Relaxed structures from a DFT study of randomly placed Ge atoms on Si sites in TiSi2 (Fddd); 6.2 per 100 lattice sites, or 9% of the Si sites

They can include metastable forms, forms that only their symmetry keeps from distorting, and reference structures, such as a clean host or a free molecule. Many lattices were held, and may come from another functional. Learned potentials proposed many of the starting structures, and made any amorphous part.

A periodic cell (13 Ge, 127 Si and 70 Ti atoms), relaxed in PBEsol with the lattice free:
210
Lattice="-4.7828 -12.3129 4.2603 4.7875 4.1118 12.8079 -11.9661 8.2159 4.2708" pbc="T T T"
Si -1.196 -3.397 2.133
Ti -3.589 -2.05 2.13
Si -1.193 -0.705 2.124
Si -3.588 0.707 2.126
Ti -4.793 -8.205 4.244
Si -2.361 -1.362 4.23
Ti -4.791 0.007 4.248
Si -4.756 2.751 4.234
Si -4.787 -10.972 4.26
Si -2.404 -6.863 4.257
Si -4.779 -5.446 4.259
Ti -7.155 -4.1 4.261
Ti -2.394 -4.103 4.262
Si -4.778 -2.762 4.265
Si -7.148 -1.319 4.254
Ti -0.005 -0.001 4.265
Si -2.4 1.339 4.26
Si -7.181 1.357 4.261
Si -9.575 2.774 4.269
Ti -7.185 4.115 4.255
Si -9.59 5.461 4.255
Ti -5.99 -10.267 6.396
Si -8.365 -8.912 6.386
Ge -3.597 -8.906 6.393
Si -10.761 -7.499 6.392
Si -5.996 -7.483 6.393
Ti -8.362 -6.157 6.409
Ti -3.59 -6.142 6.397
Si -10.799 -4.797 6.431
Si -5.972 -4.814 6.393
Si -1.2 -4.8 6.4
Si -8.341 -3.406 6.425
Si -3.585 -3.425 6.397
Ti -5.988 -2.061 6.397
Ti -1.19 -2.051 6.399
Ti -10.781 -2.042 6.403
Si -13.172 -0.692 6.388
Si -8.374 -0.702 6.381
Ge -3.589 -0.698 6.392
Si -10.78 0.709 6.386
Si -6.003 0.697 6.389
Si -1.202 0.721 6.376
Ti -13.168 2.059 6.4
Ti -8.389 2.051 6.401
Ti -3.579 2.066 6.399
Ti 1.194 2.062 6.401
Si -10.782 3.396 6.402
Ge -5.984 3.409 6.408
Si -1.201 3.408 6.416
Si -8.435 4.814 6.366
Si -3.562 4.833 6.41
Ti -10.779 6.154 6.403
Ti -5.977 6.154 6.388
Si -8.412 7.48 6.412
Ti -7.175 -8.21 8.528
Ti -2.395 -8.197 8.532
Si -9.564 -6.867 8.528
Si -4.788 -6.866 8.527
Si -11.977 -5.451 8.537
Si -7.157 -5.456 8.524
Si -2.393 -5.443 8.532
Ti -14.361 -4.097 8.531
Ti -9.559 -4.109 8.522
Ti -4.78 -4.106 8.528
Ti -0.001 -4.108 8.536
Si -7.164 -2.765 8.536
Si -2.391 -2.766 8.532
Si -11.997 -2.746 8.499
Si -9.541 -1.354 8.493
Si -4.796 -1.368 8.549
Si -0.005 -1.379 8.541
Si -14.34 -1.343 8.497
Ti -11.981 0.013 8.512
Ti -7.173 -0.011 8.517
Ti -2.391 -0.001 8.544
Si -4.784 1.337 8.533
Si -9.615 1.356 8.505
Ge 0.002 1.355 8.548
Si -11.981 2.773 8.533
Si -2.41 2.778 8.547
Ti -9.59 4.103 8.539
Ti 0.005 4.125 8.545
Si -11.968 5.449 8.539
Si -2.372 5.449 8.545
Ge -7.181 5.461 8.543
Si -4.818 -9.564 8.561
Si -7.215 2.716 8.574
Si 2.388 2.773 8.576
Ti -4.764 4.106 8.558
Si -9.609 6.884 8.553
Si -8.327 -4.821 10.644
Si -5.924 -0.699 10.637
Si -3.609 -7.47 10.662
Ti -5.971 -6.149 10.666
Ti -1.195 -6.126 10.668
Si -3.583 -4.801 10.666
Si -15.563 -3.424 10.661
Ge -10.771 -3.434 10.657
Si -5.963 -3.391 10.669
Si -1.192 -3.384 10.666
Ti -13.178 -2.054 10.661
Ti -8.36 -2.067 10.65
Ti -3.577 -2.046 10.667
Ti 1.2 -2.044 10.675
Ge -10.783 -0.67 10.664
Si -1.188 -0.702 10.673
Ge -8.353 0.722 10.676
Si -3.571 0.721 10.67
Si 1.233 0.702 10.711
Si -13.167 0.765 10.663
Ti -10.78 2.096 10.669
Ti -5.959 2.06 10.678
Ti -1.197 2.062 10.689
Si -8.383 3.448 10.685
Si -3.575 3.399 10.684
Si 1.194 3.408 10.684
Si -10.774 4.833 10.675
Si -5.944 4.775 10.711
Si -1.187 4.82 10.679
Ti -8.396 6.169 10.694
Ti -3.574 6.156 10.671
Si -10.785 7.509 10.685
Ge -5.976 7.515 10.673
Si -8.408 8.914 10.674
Si -2.389 -6.853 12.8
Si -9.509 -5.447 12.756
Si -4.775 -5.441 12.801
Si 0.001 -5.436 12.802
Ti -11.985 -4.085 12.8
Ti -7.165 -4.111 12.798
Ti -2.386 -4.097 12.799
Si -14.375 -2.755 12.795
Si -9.558 -2.765 12.828
Si -4.752 -2.77 12.807
Si 0.002 -2.752 12.803
Si -11.976 -1.359 12.803
Ge -7.172 -1.339 12.798
Si -2.377 -1.342 12.795
Ti -9.581 0.017 12.837
Ti -4.768 0.019 12.799
Ti 0.005 0.009 12.807
Si -2.382 1.349 12.808
Si -11.963 1.355 12.808
Si -7.145 1.418 12.838
Si 2.403 1.358 12.817
Si -9.577 2.778 12.81
Si -4.772 2.779 12.81
Si 0.007 2.765 12.808
Ti -7.178 4.127 12.814
Ti -2.386 4.112 12.808
Ti 2.395 4.112 12.808
Si -9.581 5.453 12.817
Si -4.775 5.465 12.818
Si 0.005 5.454 12.808
Si -7.204 6.863 12.845
Si -2.391 6.871 12.806
Ti -9.566 8.211 12.817
Ti -4.778 8.223 12.822
Si -7.183 9.56 12.809
Si -1.196 -7.492 14.939
Ti -3.585 -6.15 14.936
Si -5.972 -4.81 14.933
Si -1.195 -4.805 14.929
Si -8.344 -3.376 14.943
Si -3.576 -3.39 14.94
Si 1.195 -3.384 14.931
Ti -5.974 -2.051 14.938
Ti -10.758 -2.027 14.938
Ti -1.19 -2.043 14.937
Ge -13.162 -0.669 14.948
Si -3.551 -0.687 14.905
Si 1.199 -0.697 14.937
Si -5.999 0.704 14.917
Si -1.184 0.724 14.939
Ti -8.377 2.07 14.943
Ti -3.573 2.068 14.926
Si -10.77 3.421 14.943
Si -5.978 3.412 14.942
Si -1.186 3.41 14.929
Si -8.377 4.829 14.944
Si -3.582 4.825 14.939
Ti -5.978 6.168 14.947
Ti -1.193 6.167 14.937
Si -3.587 7.511 14.944
Si -5.988 8.927 14.941
Si -8.401 -0.682 14.98
Si -10.756 0.753 14.953
Si -8.375 7.516 14.955
Ti -8.371 10.273 14.951
Si -2.384 -5.446 17.065
Ti -4.78 -4.118 17.066
Si -7.191 -2.768 17.075
Si -2.368 -2.772 17.071
Ge -4.777 -1.369 17.076
Si -9.581 -1.335 17.085
Ti -11.953 0.022 17.091
Ti -7.192 0.015 17.079
Si -9.572 1.366 17.077
Ge -4.779 1.4 17.071
Si -7.202 2.799 17.075
Ti -9.575 4.126 17.072
Ti -4.785 4.146 17.068
Si -7.184 5.472 17.072
Si -9.573 6.881 17.079
Ti -7.18 8.226 17.078
Si -7.179 10.984 17.079
Ti -8.373 -2.042 19.205
Si -10.77 -0.693 19.214
Si -8.389 0.72 19.199
Ti -10.774 2.068 19.203

A periodic cell (13 Ge, 127 Si and 70 Ti atoms), relaxed in PBEsol with the lattice free:
210
Lattice="-11.9568 -4.1074 -0.001 2.3917 -12.3207 8.5373 -2.388 8.2084 12.7969" pbc="T T T"
Ti -10.76 -6.155 2.131
Si -8.372 -4.808 2.135
Si -10.752 -3.401 2.141
Si -5.989 -3.395 2.126
Si -1.176 -3.404 2.141
Ti -3.576 -2.054 2.146
Ti -8.373 -2.05 2.132
Si -1.185 -0.703 2.133
Si -6.01 -0.692 2.163
Si -4.813 -2.741 4.233
Ti -9.572 -8.207 4.269
Ti -4.776 -8.21 4.273
Ge -2.382 -6.853 4.272
Si -7.175 -6.838 4.261
Si -9.567 -5.45 4.264
Si -4.802 -5.426 4.275
Si 0.029 -5.431 4.257
Ti -11.951 -4.104 4.266
Ti -7.177 -4.098 4.266
Ti -2.381 -4.09 4.253
Si -9.568 -2.761 4.263
Si -0.002 -2.747 4.261
Si -11.953 -1.343 4.262
Si -7.187 -1.346 4.264
Si -2.38 -1.342 4.261
Ti -4.781 0.006 4.26
Si -2.382 1.345 4.263
Si -8.377 -11.611 6.397
Ti -10.761 -10.263 6.404
Ti -5.978 -10.279 6.406
Ti -1.197 -10.256 6.397
Si -8.406 -8.908 6.446
Si -3.556 -8.915 6.373
Si 1.206 -8.893 6.402
Si -10.796 -7.514 6.371
Si -5.983 -7.508 6.406
Si -1.157 -7.517 6.435
Ti -8.366 -6.161 6.386
Ti -3.595 -6.175 6.417
Si -10.75 -4.815 6.39
Si -6.003 -4.832 6.405
Si -1.176 -4.841 6.393
Si -8.379 -3.403 6.395
Ge -3.585 -3.406 6.405
Ti -10.761 -2.07 6.395
Ti -5.999 -2.056 6.381
Ti -1.188 -2.046 6.4
Si -8.358 -0.73 6.392
Si -3.551 -0.658 6.36
Ge -10.76 0.698 6.396
Si -6.011 0.697 6.362
Si -1.181 0.716 6.397
Ti -3.575 2.064 6.385
Si -1.205 3.386 6.394
Si -7.171 -13.667 8.537
Ge -2.397 -13.687 8.542
Ti -9.562 -12.332 8.534
Ti -4.792 -12.334 8.537
Ti 0.008 -12.32 8.548
Si -7.199 -11 8.529
Si -2.36 -10.96 8.543
Si -9.574 -9.606 8.55
Ge -4.781 -9.571 8.543
Si 0.008 -9.555 8.535
Ti -2.38 -8.207 8.536
Ge -9.563 -6.866 8.535
Si 0.008 -6.871 8.543
Si -4.784 -6.846 8.541
Si -2.388 -5.455 8.538
Si -11.94 -5.443 8.507
Si -7.163 -5.441 8.537
Ti -9.563 -4.095 8.533
Ti -4.79 -4.132 8.548
Ti -0.003 -4.12 8.536
Si -11.948 -2.762 8.534
Si -7.198 -2.783 8.526
Ge -4.776 -1.387 8.527
Si -9.572 -1.342 8.53
Ti -11.962 -0.003 8.541
Ti -7.191 0 8.529
Ti -2.375 0.005 8.518
Ge -4.79 1.385 8.522
Si -7.195 2.791 8.541
Si -2.364 2.781 8.524
Ti -4.771 4.128 8.516
Si -9.529 -15.07 8.57
Ti -7.17 -8.221 8.552
Si -2.334 -2.776 8.576
Si -9.54 1.357 8.561
Si -8.367 -13.031 10.666
Si -5.983 -11.608 10.661
Si -1.184 -11.611 10.677
Ti -8.365 -10.27 10.67
Ti -3.576 -10.271 10.684
Ti 1.198 -10.267 10.671
Si -10.757 -8.931 10.672
Si -5.998 -8.913 10.709
Si -1.193 -8.925 10.667
Si -8.343 -7.519 10.707
Si -3.584 -7.507 10.671
Si 1.195 -7.517 10.661
Ti -10.757 -6.167 10.683
Ti -5.977 -6.162 10.671
Ti -1.194 -6.171 10.669
Si -8.37 -4.821 10.669
Si -3.584 -4.826 10.67
Si -10.734 -3.381 10.677
Si -5.983 -3.402 10.669
Si -1.177 -3.446 10.685
Ti -8.375 -2.057 10.662
Ti -3.588 -2.072 10.688
Si -10.762 -0.709 10.659
Si -6.001 -0.698 10.683
Ge -1.191 -0.703 10.676
Si -13.152 0.706 10.666
Si -8.37 0.697 10.67
Si -3.58 0.711 10.69
Ti -10.766 2.046 10.666
Ti -5.99 2.039 10.678
Ti -1.192 2.065 10.664
Si -8.402 3.378 10.674
Si -3.562 3.379 10.656
Ge -5.978 4.8 10.669
Ti -3.574 6.146 10.664
Ti -7.167 -12.324 12.786
Si -9.595 -10.964 12.767
Si -4.795 -10.968 12.795
Si -7.181 -9.564 12.814
Si -2.388 -9.559 12.805
Ti -9.567 -8.217 12.805
Ti -4.776 -8.219 12.806
Ti 0.002 -8.215 12.798
Si -7.166 -6.866 12.81
Si -2.39 -6.875 12.799
Si -9.564 -5.458 12.806
Si -4.78 -5.463 12.801
Si -0.007 -5.455 12.799
Ti -11.943 -4.109 12.817
Ti -7.171 -4.118 12.802
Ti -2.392 -4.115 12.801
Si -9.554 -2.769 12.803
Si -4.785 -2.781 12.801
Si 0.003 -2.768 12.809
Si -7.146 -1.381 12.765
Si -2.418 -1.368 12.841
Si -11.954 -1.349 12.792
Ti -9.577 -0.005 12.783
Ti -4.779 -0.012 12.799
Si -11.964 1.338 12.793
Si -7.181 1.337 12.796
Si -2.382 1.339 12.799
Si -9.581 2.748 12.804
Si -4.778 2.753 12.796
Ti -11.954 4.098 12.797
Ti -7.183 4.073 12.811
Ti -2.385 4.098 12.798
Si -9.591 5.423 12.788
Si -4.724 5.444 12.835
Si -2.378 6.87 12.794
Ti -10.768 -10.26 14.927
Ti -5.969 -10.264 14.94
Si -8.367 -8.888 14.934
Si -3.582 -8.924 14.935
Si -10.758 -7.505 14.931
Si -5.978 -7.513 14.928
Si -1.189 -7.502 14.927
Ti -8.369 -6.165 14.934
Ti -3.582 -6.164 14.93
Si -10.757 -4.828 14.937
Si -5.975 -4.828 14.931
Si -1.192 -4.814 14.929
Si -8.367 -3.44 14.936
Si -3.589 -3.411 14.927
Ti -10.778 -2.07 14.919
Ti -5.97 -2.069 14.927
Ti -1.19 -2.059 14.935
Si -13.137 -0.713 14.924
Ge -8.35 -0.692 14.902
Si -3.589 -0.711 14.94
Si -10.782 0.727 14.924
Si -5.974 0.715 14.904
Si -1.202 0.699 14.931
Ti -8.367 2.069 14.929
Ti -3.573 2.056 14.919
Si -5.972 3.399 14.932
Si -4.809 -6.854 17.033
Si -2.414 -2.759 17.033
Si -9.558 -9.563 17.061
Ti -7.174 -8.214 17.066
Si -9.567 -6.879 17.064
Si 0.006 -6.868 17.063
Si -11.952 -5.463 17.067
Si -7.181 -5.457 17.061
Si -2.383 -5.452 17.061
Ti -9.565 -4.134 17.067
Ti -4.784 -4.117 17.062
Ti 0.012 -4.116 17.05
Si -11.983 -2.794 17.058
Si -7.153 -2.792 17.069
Ge -9.596 -1.377 17.093
Si -4.783 -1.39 17.058
Ti -2.38 -0.015 17.069
Si -10.732 -8.945 19.189
Si -8.377 -7.511 19.195
Ti -10.747 -6.16 19.201
Ti -5.998 -6.164 19.185
Si -8.366 -4.824 19.198
Si -3.576 -4.789 19.172
Si -5.969 -3.399 19.206
Ge -1.179 -3.409 19.2

A periodic cell (13 Ge, 127 Si and 70 Ti atoms), relaxed in PBEsol with the lattice free:
210
Lattice="-11.9538 0.001 -4.259 -2.3944 -12.3268 8.5311 -2.3972 8.2162 12.7933" pbc="T T T"
Ti -10.774 -2.057 -2.11
Si -8.424 -0.716 -2.093
Si -10.778 0.707 -2.13
Si -11.918 -5.477 -0.037
Ti -9.563 -4.111 0.007
Si -11.958 -2.772 0.01
Si -7.168 -2.765 0.015
Si -9.579 -1.361 0.017
Si -4.774 -1.351 0.003
Ti -11.963 0 0.004
Ti -7.183 -0.021 0.02
Ti -2.388 0.002 0.007
Si -9.593 1.324 0.001
Si -13.149 -7.541 2.133
Ti -10.745 -6.171 2.131
Ge -13.123 -4.793 2.109
Si -8.361 -4.814 2.136
Si -10.728 -3.37 2.138
Si -5.974 -3.403 2.131
Ti -8.366 -2.053 2.134
Ti -3.587 -2.062 2.134
Ti -13.15 -2.034 2.131
Si -10.758 -0.692 2.127
Si -5.965 -0.705 2.128
Si -1.204 -0.717 2.138
Si -13.151 0.718 2.134
Si -8.372 0.715 2.137
Si -3.573 0.696 2.149
Ti -10.766 2.057 2.14
Si -13.15 3.405 2.142
Ti -5.975 2.043 2.154
Ti -2.402 -4.106 4.246
Si -11.923 -1.351 4.238
Si -7.143 -1.354 4.23
Si -11.966 -9.556 4.261
Ti -9.575 -8.2 4.268
Si -11.938 -6.892 4.272
Si -7.174 -6.835 4.261
Si -4.78 -5.45 4.26
Si -9.558 -5.45 4.263
Ti -11.924 -4.1 4.268
Ti -7.169 -4.102 4.266
Si -9.546 -2.766 4.274
Si -4.784 -2.765 4.258
Si -2.397 -1.349 4.262
Ti -9.574 0.01 4.252
Ti -4.784 0.003 4.264
Si -11.967 1.35 4.265
Si -7.178 1.343 4.272
Si -2.391 1.344 4.272
Si -9.58 2.762 4.275
Si -4.784 2.756 4.267
Ti -11.958 4.115 4.27
Ti -7.178 4.111 4.268
Ge -8.373 -11.624 6.399
Ti -10.787 -10.277 6.384
Ti -5.959 -10.276 6.417
Si -13.135 -8.952 6.401
Si -8.373 -8.867 6.399
Si -3.589 -8.934 6.397
Si -10.76 -7.506 6.41
Si -5.988 -7.507 6.38
Ti -13.132 -6.192 6.428
Ti -8.369 -6.163 6.398
Ti -3.603 -6.177 6.382
Si -10.734 -4.845 6.401
Si -5.977 -4.823 6.396
Ge -13.156 -3.439 6.404
Si -8.365 -3.434 6.402
Si -3.614 -3.386 6.384
Ti -10.753 -2.067 6.404
Ti -5.976 -2.061 6.388
Ge -13.153 -0.671 6.401
Ge -8.368 -0.698 6.391
Si -3.584 -0.697 6.383
Si -5.959 0.734 6.401
Si -10.77 0.753 6.396
Ti -13.158 2.08 6.401
Ti -8.381 2.069 6.389
Ti -3.588 2.058 6.398
Si -10.765 3.414 6.404
Si -5.95 3.421 6.368
Si -13.195 4.81 6.363
Si -8.371 4.828 6.404
Si -2.399 -10.983 8.53
Si -14.357 -9.56 8.538
Ge -9.576 -9.582 8.541
Si -4.778 -9.561 8.539
Ti -11.97 -8.207 8.541
Ti -7.168 -8.209 8.529
Ti -2.386 -8.237 8.517
Si -4.84 -6.882 8.492
Si -9.567 -6.839 8.536
Si -11.954 -5.444 8.543
Si -7.183 -5.446 8.53
Ti -9.567 -4.101 8.538
Ti -4.8 -4.1 8.534
Si -7.179 -2.768 8.529
Si -2.419 -2.722 8.494
Si -4.767 -1.351 8.494
Ti -7.177 -0.008 8.532
Ti -2.401 0.013 8.512
Si -14.342 1.34 8.54
Si -9.587 1.319 8.528
Si -4.763 1.329 8.537
Si -11.96 2.724 8.534
Ge -7.174 2.75 8.533
Si -2.397 2.771 8.527
Ti -14.362 4.103 8.529
Ti -9.567 4.093 8.543
Ti -4.775 4.117 8.527
Ge -11.984 5.451 8.525
Si -7.148 5.466 8.538
Si -2.401 5.46 8.52
Si -14.38 6.89 8.541
Ge -9.553 6.879 8.529
Si -7.125 -10.989 8.574
Si -14.326 -6.86 8.575
Ge -2.423 -5.476 8.566
Ti -14.358 -4.111 8.556
Si -11.935 -2.758 8.569
Si -14.382 -1.358 8.57
Si -9.593 -1.355 8.567
Ti -11.952 -0.004 8.551
Ti -3.594 -10.296 10.667
Si -10.798 -8.911 10.7
Si -6.004 -8.949 10.671
Si -13.157 -7.505 10.678
Si -8.379 -7.509 10.664
Ge -3.595 -7.524 10.664
Ti -10.768 -6.165 10.667
Ti -6 -6.17 10.663
Si -13.155 -4.818 10.672
Si -8.377 -4.824 10.663
Si -3.658 -4.787 10.713
Si -10.762 -3.407 10.676
Si -6.001 -3.426 10.662
Ti -13.157 -2.059 10.675
Ti -8.383 -2.067 10.67
Ti -3.605 -2.058 10.658
Si -10.768 -0.71 10.68
Ge -5.983 -0.697 10.669
Si -13.155 0.706 10.669
Si -8.396 0.726 10.663
Si -3.586 0.752 10.669
Ti -10.766 2.048 10.666
Ti -5.975 2.064 10.679
Si -13.147 3.403 10.654
Si -8.397 3.407 10.701
Si -3.599 3.404 10.66
Si -10.744 4.807 10.698
Si -5.974 4.816 10.668
Ti -8.365 6.139 10.681
Ti -3.594 6.158 10.659
Si -5.957 7.488 10.657
Ti -4.797 -8.222 12.813
Si -11.957 -6.871 12.798
Si -7.182 -6.88 12.797
Si -14.359 -5.453 12.795
Si -9.564 -5.465 12.788
Si -4.809 -5.47 12.811
Ti -11.964 -4.11 12.797
Ti -7.183 -4.112 12.796
Si -14.358 -2.764 12.798
Si -9.57 -2.77 12.797
Si -4.795 -2.774 12.796
Si -11.966 -1.351 12.797
Si -7.203 -1.369 12.822
Ti -14.347 -0.001 12.8
Ti -9.57 -0.002 12.801
Ti -4.779 0.004 12.813
Si -11.952 1.334 12.797
Si -7.177 1.34 12.798
Si -9.575 2.753 12.807
Si -4.787 2.765 12.799
Ti -7.175 4.106 12.797
Si -4.785 5.448 12.795
Si -5.983 -7.503 14.93
Ti -13.16 -6.163 14.901
Ti -8.371 -6.16 14.928
Ti -3.597 -6.163 14.93
Si -15.552 -4.824 14.934
Si -10.731 -4.8 14.89
Si -5.985 -4.812 14.93
Si -13.174 -3.407 14.915
Si -8.363 -3.389 14.924
Si -3.599 -3.398 14.93
Ti -15.551 -2.065 14.933
Ti -10.772 -2.059 14.91
Ti -5.978 -2.055 14.931
Si -13.154 -0.714 14.928
Si -8.343 -0.685 14.906
Si -3.596 -0.706 14.941
Si -10.763 0.71 14.929
Si -5.978 0.716 14.929
Ti -3.594 2.048 14.921
Ti -8.371 2.053 14.928
Si -5.983 3.396 14.921
Si -3.591 4.815 14.923
Ti -9.547 -4.117 17.042
Si -12.018 -2.727 17.017
Si -7.17 -5.457 17.056
Ti -14.369 -4.085 17.065
Ti -4.787 -4.109 17.061
Si -7.152 -2.786 17.067
Ge -9.565 -1.361 17.056
Si -4.787 -1.348 17.065
Ti -7.165 0.009 17.056
Si -4.781 1.34 17.056
Si -5.978 -3.404 19.198
